Relaxed structures: Fm-3m TiN(100) on P21/c La2SiO5(010)

13 cells of TiN(100) on 2 of La2SiO5(010), with [013] along [001]; the film is strained by +5.0% and +0.9% in the plane and −0.9% along its normal. The learned potential PET-MAD placed the film on the substrate, for up to three pairs of terminations. DFT then relaxed up to 6 Å on each side of the interface, with the rest of the substrate held and the rest of the film rigid, and the same atoms of each slab alone.

The interface (40 La, 78 N, 100 O, 20 Si and 78 Ti atoms), relaxed in r2SCAN+rVV10:
316
Lattice="7.0117 0 0 1.0877 17.5877 0 0 0 44.8" pbc="T T F"
O 6.731 3.738 7.12
O 3.769 12.532 7.12
O 6.83 1.078 7.907
O 1.026 7.808 7.917
O 3.867 9.871 7.907
O 5.076 16.602 7.917
La 5.91 8.633 7.964
La 2.948 17.427 7.964
La 0.918 5.48 8.168
La 4.968 14.274 8.168
Si 6.632 2.646 8.275
Si 3.67 11.44 8.275
O 5.764 6.298 8.352
O 2.802 15.091 8.352
O 3.266 5.423 8.705
O 7.315 14.217 8.705
O 5.292 2.623 9.273
O 0.806 3.132 9.332
O 2.33 11.416 9.273
O 4.856 11.926 9.332
Si 4.555 6.111 9.422
Si 1.593 14.904 9.422
La 5.159 0.142 9.6
La 2.197 8.936 9.6
O 2.796 0.94 9.721
O 6.845 9.734 9.721
O 4.349 7.703 9.835
O 1.387 16.497 9.835
La 3.096 3.392 10.114
La 7.146 12.186 10.114
O 4.907 5.214 10.722
O 1.945 14.008 10.722
O 1.329 5.254 10.758
O 5.379 14.048 10.758
La 6.537 3.397 11.48
La 3.575 12.191 11.48
O 6.346 0.999 11.641
O 0.948 7.767 11.617
O 3.384 9.793 11.641
O 4.997 16.561 11.617
La 1.575 0.075 11.665
La 5.625 8.869 11.665
Si 1.122 6.204 12.038
Si 5.171 14.997 12.038
O 1.717 2.571 12.092
O 5.767 11.365 12.092
O 4.192 3.191 12.357
O 1.23 11.985 12.357
O 6.881 5.59 12.896
O 3.919 14.383 12.896
O 2.348 6.218 13.146
O 6.398 15.012 13.146
Si 2.915 2.626 13.2
Si 6.964 11.42 13.2
O 3.111 1.05 13.609
O 4.709 7.8 13.564
La 2.444 8.693 13.551
O 7.161 9.844 13.609
O 1.747 16.594 13.564
La 6.494 17.486 13.551
La 4.545 5.372 13.77
La 1.583 14.166 13.77
O 2.676 3.582 14.472
O 6.182 3.582 14.511
O 3.22 12.375 14.511
O 6.726 12.375 14.472
La 1.04 5.372 15.212
La 5.089 14.166 15.212
O 6.617 1.05 15.373
O 1.203 7.8 15.418
La 5.95 8.693 15.431
O 3.655 9.844 15.373
O 5.253 16.594 15.418
La 2.988 17.486 15.431
Si 6.421 2.626 15.782
O 5.854 6.218 15.836
Si 3.459 11.42 15.782
O 2.892 15.012 15.836
O 3.375 5.59 16.086
O 7.425 14.383 16.086
O 0.674 3.204 16.647
O 4.724 11.998 16.647
O 5.208 2.575 16.897
O 2.246 11.369 16.897
Si 4.641 6.167 16.951
Si 1.679 14.961 16.951
La 5.111 0.101 17.302
O 2.846 0.994 17.315
La 2.149 8.895 17.302
O 6.896 9.788 17.315
O 4.444 7.744 17.36
O 1.482 16.538 17.36
La 3.01 3.422 17.521
La 7.06 12.216 17.521
O 4.879 5.212 18.222
O 1.917 14.006 18.222
O 1.373 5.212 18.261
O 5.423 14.006 18.261
La 6.516 3.422 18.963
La 3.554 12.216 18.963
O 0.938 7.744 19.124
O 4.988 16.538 19.124
La 1.605 0.101 19.182
O 6.352 0.994 19.169
La 5.655 8.895 19.182
O 3.39 9.788 19.169
Si 1.135 6.167 19.533
Si 5.185 14.961 19.533
O 1.702 2.575 19.587
O 5.751 11.369 19.587
O 4.18 3.204 19.837
O 1.218 11.998 19.837
O 6.895 5.496 20.395
O 3.954 14.286 20.427
O 2.325 6.244 20.648
O 6.398 15.03 20.632
Si 2.924 2.64 20.699
Si 6.958 11.45 20.71
O 4.646 7.844 21.01
La 2.41 8.745 21.079
O 1.802 16.618 21.078
La 6.544 17.487 21.102
O 3.127 1.105 21.193
La 4.494 5.439 21.209
O 7.131 9.901 21.193
La 1.568 14.233 21.302
O 2.772 3.707 21.886
O 6.699 12.439 21.964
O 2.707 12.343 22.609
O 5.927 3.607 22.682
La 0.969 5.326 22.691
La 5.037 14.184 22.713
O 1.083 7.741 22.82
O 6.751 1.069 22.905
O 3.625 9.862 22.939
O 5.185 16.585 22.872
La 5.834 8.731 23.014
O 5.706 6.389 23.153
La 3.105 17.542 23.16
O 2.87 15.021 23.341
O 7.285 14.936 23.438
Si 6.771 2.569 23.621
O 3.236 5.716 23.573
Si 3.42 11.344 23.669
O 1.236 3.143 23.918
O 4.822 12.017 24.178
Si 4.587 6.226 24.344
Si 1.606 14.998 24.396
La 3.694 3.241 24.491
La 7.214 11.804 24.593
La 2.083 8.518 24.756
La 6.508 17.482 24.754
O 3.408 1.012 24.909
O 6.867 9.495 24.949
O 2.435 10.897 24.936
O 6.006 2.263 25.03
O 4.323 7.682 24.988
O 1.749 16.517 25.032
O 5.105 5.034 25.264
O 1.488 13.674 25.297
Ti 6.513 9.315 27.114
N 7.204 11.311 27.117
N 5.883 0.301 27.181
Ti 3.534 1.117 27.229
N 1.581 1.749 27.161
Ti 6.606 2.371 27.186
N 4.306 3.084 27.162
N 7.243 4.448 27.212
N 3.005 5.804 27.191
N 5.898 7.142 27.227
N 1.636 8.523 27.159
N 4.43 9.888 27.172
N 5.701 13.94 27.194
N 4.216 16.59 27.182
Ti 5.154 5.046 27.261
Ti 3.936 7.735 27.28
Ti 2.391 10.637 27.266
Ti 5.008 11.971 27.344
N 3.009 12.6 27.301
Ti 0.949 13.326 27.339
Ti 2.112 17.162 27.259
Ti 2.23 3.848 27.389
Ti 0.839 6.449 27.365
Ti 3.609 14.583 27.414
N 1.468 15.271 27.386
Ti 6.273 15.873 27.45
N 6.551 2.413 29.25
Ti 1.597 8.557 29.244
N 6.525 9.204 29.234
Ti 5.932 0.402 29.278
N 3.761 1.074 29.27
Ti 1.636 1.717 29.314
Ti 4.423 3.052 29.281
N 2.32 3.787 29.312
Ti 7.167 4.426 29.341
N 5.133 5.114 29.301
Ti 3.092 5.827 29.318
N 0.92 6.49 29.3
Ti 5.827 7.205 29.315
N 3.729 7.841 29.286
Ti 4.44 9.835 29.292
N 2.296 10.544 29.283
Ti 7.175 11.212 29.272
N 5.055 11.889 29.304
N 0.833 13.246 29.345
N 3.606 14.599 29.348
Ti 4.192 16.685 29.343
N 2.091 17.3 29.294
Ti 2.906 12.549 29.377
Ti 5.761 13.881 29.372
Ti 1.458 15.3 29.402
N 6.335 15.951 29.36
N 5.916 0.4 31.406
Ti 3.801 1.081 31.372
N 1.682 1.755 31.41
Ti 6.567 2.427 31.366
N 4.471 3.098 31.4
Ti 2.362 3.781 31.386
N 7.252 4.456 31.417
Ti 5.141 5.12 31.378
N 3.03 5.808 31.41
Ti 0.909 6.496 31.38
N 5.825 7.162 31.411
Ti 3.733 7.818 31.36
N 1.595 8.513 31.393
Ti 6.488 9.206 31.377
N 4.38 9.861 31.403
Ti 2.265 10.522 31.369
N 7.163 11.209 31.402
Ti 5.05 11.896 31.387
N 2.931 12.564 31.439
Ti 7.827 13.225 31.398
N 5.702 13.919 31.437
Ti 3.562 14.609 31.412
Ti 6.365 15.948 31.404
N 4.236 16.636 31.424
Ti 2.133 17.319 31.393
N 1.466 15.276 31.457
Ti 5.935 0.395 33.5
N 3.824 1.071 33.476
Ti 1.704 1.747 33.5
N 6.604 2.424 33.476
Ti 4.484 3.1 33.5
N 2.373 3.776 33.476
Ti 7.265 4.453 33.5
N 5.153 5.129 33.476
Ti 3.034 5.806 33.5
N 0.922 6.482 33.476
Ti 5.814 7.159 33.5
N 3.703 7.835 33.476
Ti 1.583 8.512 33.5
N 6.483 9.188 33.476
Ti 4.363 9.865 33.5
N 2.252 10.541 33.476
Ti 7.144 11.218 33.5
N 5.032 11.894 33.476
Ti 2.913 12.571 33.5
N 7.813 13.247 33.476
Ti 5.693 13.924 33.5
N 3.582 14.6 33.476
Ti 1.462 15.276 33.5
N 6.362 15.952 33.476
Ti 4.242 16.629 33.5
N 2.131 17.305 33.476
N 5.939 0.393 35.584
Ti 3.823 1.068 35.564
N 1.707 1.746 35.584
Ti 6.603 2.421 35.564
N 4.488 3.099 35.584
Ti 2.372 3.774 35.564
N 7.268 4.452 35.584
Ti 5.153 5.127 35.564
N 3.037 5.804 35.584
Ti 0.922 6.48 35.564
N 5.818 7.157 35.584
Ti 3.702 7.832 35.564
N 1.586 8.51 35.584
Ti 6.482 9.185 35.564
N 4.367 9.863 35.584
Ti 2.251 10.538 35.564
N 7.147 11.216 35.584
Ti 5.032 11.891 35.564
N 2.916 12.569 35.584
Ti 7.812 13.244 35.564
N 5.697 13.922 35.584
Ti 3.581 14.597 35.564
N 1.465 15.275 35.584
Ti 6.361 15.95 35.564
N 4.246 16.628 35.584
Ti 2.13 17.303 35.564
Ti 5.94 0.392 37.538
Ti 1.709 1.744 37.538
Ti 4.489 3.097 37.538
Ti 7.27 4.45 37.538
Ti 3.039 5.803 37.538
Ti 5.819 7.156 37.538
Ti 1.588 8.509 37.538
Ti 4.369 9.862 37.538
Ti 7.149 11.215 37.538
Ti 2.918 12.568 37.538
Ti 5.698 13.921 37.538
Ti 1.467 15.274 37.538
Ti 4.247 16.626 37.538
N 3.826 1.07 37.694
N 6.606 2.423 37.694
N 2.375 3.776 37.694
N 5.155 5.129 37.694
N 0.924 6.482 37.694
N 3.705 7.835 37.694
N 6.485 9.188 37.694
N 2.254 10.54 37.694
N 5.035 11.893 37.694
N 7.815 13.246 37.694
N 3.584 14.599 37.694
N 6.364 15.952 37.694
N 2.133 17.305 37.694

The strained slab of Fm-3m TiN(100) alone (78 N and 78 Ti atoms), relaxed in r2SCAN+rVV10:
156
Lattice="7.0117 0 0 1.0877 17.5877 0 0 0 24" pbc="T T F"
N 5.966 0.381 6.747
N 1.735 1.734 6.747
N 4.515 3.087 6.747
N 0.284 4.44 6.747
N 3.065 5.793 6.747
N 5.845 7.146 6.747
N 1.614 8.499 6.747
N 4.394 9.852 6.747
N 7.175 11.205 6.747
N 2.944 12.557 6.747
N 5.724 13.91 6.747
N 1.493 15.263 6.747
N 4.273 16.616 6.747
Ti 3.85 1.057 6.899
Ti 6.631 2.41 6.899
Ti 2.4 3.763 6.899
Ti 5.18 5.116 6.899
Ti 0.949 6.469 6.899
Ti 3.729 7.822 6.899
Ti 6.51 9.175 6.899
Ti 2.279 10.527 6.899
Ti 5.059 11.88 6.899
Ti 0.828 13.233 6.899
Ti 3.608 14.586 6.899
Ti 6.389 15.939 6.899
Ti 2.158 17.292 6.899
Ti 5.966 0.382 8.891
N 3.851 1.058 8.853
Ti 1.735 1.734 8.891
N 6.631 2.411 8.853
Ti 4.515 3.087 8.891
N 2.4 3.764 8.853
Ti 0.284 4.44 8.891
N 5.18 5.116 8.853
Ti 3.064 5.793 8.891
N 0.949 6.469 8.853
Ti 5.845 7.146 8.891
N 3.729 7.822 8.853
Ti 1.614 8.499 8.891
N 6.51 9.175 8.853
Ti 4.394 9.852 8.891
N 2.279 10.528 8.853
Ti 7.175 11.205 8.891
N 5.059 11.881 8.853
Ti 2.943 12.558 8.891
N 0.828 13.234 8.853
Ti 5.724 13.91 8.891
N 3.608 14.587 8.853
Ti 1.493 15.263 8.891
N 6.389 15.94 8.853
Ti 4.273 16.616 8.891
N 2.158 17.293 8.853
Ti 3.85 1.058 10.941
Ti 6.631 2.411 10.941
Ti 2.4 3.764 10.941
Ti 5.18 5.117 10.941
Ti 0.949 6.47 10.941
Ti 3.729 7.822 10.941
Ti 6.51 9.175 10.941
Ti 2.279 10.528 10.941
Ti 5.059 11.881 10.941
Ti 0.828 13.234 10.941
Ti 3.608 14.587 10.941
Ti 6.389 15.94 10.941
Ti 2.158 17.293 10.941
N 5.966 0.382 10.979
N 1.735 1.734 10.979
N 4.515 3.087 10.979
N 0.284 4.44 10.979
N 3.065 5.793 10.979
N 5.845 7.146 10.979
N 1.614 8.499 10.979
N 4.394 9.852 10.979
N 7.175 11.205 10.979
N 2.944 12.558 10.979
N 5.724 13.911 10.979
N 1.493 15.264 10.979
N 4.273 16.616 10.979
N 3.853 1.058 13.033
N 6.633 2.411 13.033
N 2.402 3.764 13.033
N 5.183 5.117 13.033
N 0.951 6.47 13.033
N 3.732 7.823 13.033
N 6.512 9.176 13.033
N 2.281 10.528 13.033
N 5.061 11.881 13.033
N 0.83 13.234 13.033
N 3.611 14.587 13.033
N 6.391 15.94 13.033
N 2.16 17.293 13.033
Ti 5.964 0.382 13.056
Ti 1.733 1.735 13.056
Ti 4.513 3.088 13.056
Ti 0.282 4.441 13.056
Ti 3.063 5.794 13.056
Ti 5.843 7.147 13.056
Ti 1.612 8.5 13.056
Ti 4.393 9.852 13.056
Ti 7.173 11.205 13.056
Ti 2.942 12.558 13.056
Ti 5.722 13.911 13.056
Ti 1.491 15.264 13.056
Ti 4.271 16.617 13.056
N 5.968 0.38 15.141
Ti 3.852 1.056 15.12
N 1.737 1.733 15.141
Ti 6.633 2.409 15.12
N 4.517 3.086 15.141
Ti 2.401 3.761 15.12
N 0.286 4.439 15.141
Ti 5.182 5.114 15.12
N 3.066 5.792 15.141
Ti 0.951 6.467 15.12
N 5.847 7.145 15.141
Ti 3.731 7.82 15.12
N 1.616 8.498 15.141
Ti 6.512 9.173 15.12
N 4.396 9.851 15.141
Ti 2.28 10.526 15.12
N 7.177 11.204 15.141
Ti 5.061 11.879 15.12
N 2.945 12.556 15.141
Ti 0.83 13.232 15.12
N 5.726 13.909 15.141
Ti 3.61 14.585 15.12
N 1.494 15.262 15.141
Ti 6.391 15.938 15.12
N 4.275 16.615 15.141
Ti 2.159 17.29 15.12
Ti 5.969 0.379 17.094
Ti 1.738 1.732 17.094
Ti 4.519 3.085 17.094
Ti 0.288 4.438 17.094
Ti 3.068 5.791 17.094
Ti 5.848 7.144 17.094
Ti 1.617 8.497 17.094
Ti 4.398 9.85 17.094
Ti 7.178 11.202 17.094
Ti 2.947 12.555 17.094
Ti 5.727 13.908 17.094
Ti 1.496 15.261 17.094
Ti 4.277 16.614 17.094
N 3.855 1.058 17.251
N 6.635 2.411 17.251
N 2.404 3.764 17.251
N 5.185 5.116 17.251
N 0.953 6.469 17.251
N 3.734 7.822 17.251
N 6.514 9.175 17.251
N 2.283 10.528 17.251
N 5.064 11.881 17.251
N 0.833 13.234 17.251
N 3.613 14.587 17.251
N 6.393 15.94 17.251
N 2.162 17.292 17.251
